Relaxed point defects in Sr4As2O (I4/mmm)

Each is one defect in a periodic cell, named by the atoms that it adds and removes. Nearby atoms may have rearranged, and its site needn't be the most stable one. Unless it was free, the lattice is the bulk crystal's, which may come from another functional.

One Sr vacancy (As18O9Sr35), relaxed in r2SCAN:
62
Lattice="-7.2712 -7.2712 -8.1779 -14.5425 0 -16.3558 14.5425 14.5425 0" pbc="T T T"
As -7.271 7.116 -22.194
Sr -14.542 -0.019 -21.76
Sr -7.271 7.252 -19.129
As -14.542 -0.155 -18.695
As -14.542 -4.847 -18.587
As -9.716 0.013 -18.571
As -4.827 4.834 -18.571
Sr -14.542 -7.158 -16.356
Sr -14.542 -2.536 -16.356
O -12.129 -2.411 -16.356
Sr -9.729 -2.323 -16.356
Sr -7.271 0.027 -16.356
Sr -12.409 0.096 -16.356
O -12.079 2.424 -16.356
Sr -9.734 2.424 -16.356
O -7.271 2.424 -16.356
Sr -7.271 4.82 -16.356
Sr -4.813 7.17 -16.356
O -7.271 7.255 -16.356
O -2.413 7.259 -16.356
Sr -2.511 9.695 -16.356
As -9.716 0.013 -14.141
As -4.827 4.834 -14.141
As 0 9.695 -14.125
Sr -7.271 -2.405 -13.582
Sr -7.271 2.424 -13.54
Sr -2.423 7.261 -13.523
Sr 2.423 7.261 -13.523
Sr 2.423 12.129 -13.523
Sr -9.695 -0.01 -11.011
Sr -4.848 -0.01 -11.011
Sr -4.848 4.858 -11.011
Sr 0 4.867 -10.951
Sr 0 9.695 -10.993
Sr -9.506 -4.847 -10.874
As -7.271 -2.269 -10.517
As -2.409 2.424 -10.424
As 2.445 7.284 -10.393
Sr -5.138 -2.52 -8.178
Sr -2.458 -0.101 -8.178
O -4.858 -0.012 -8.178
Sr -4.761 2.424 -8.178
Sr 0 2.424 -8.178
O 0 4.864 -8.178
Sr 2.458 4.948 -8.178
O 4.858 4.86 -8.178
Sr 5.138 7.368 -8.178
Sr 2.463 9.695 -8.178
O 4.808 9.695 -8.178
Sr 5.138 12.022 -8.178
As -2.445 -2.437 -5.963
As 2.445 7.284 -5.963
As -2.409 2.424 -5.932
As 2.409 2.424 -5.932
As 7.271 12.274 -5.839
Sr 5.036 9.695 -5.481
Sr 9.506 9.695 -5.481
Sr 4.848 4.858 -5.345
Sr -2.423 -2.414 -2.833
Sr 2.235 2.424 -2.697
As 4.827 4.834 -2.215
As 9.68 9.695 -2.246
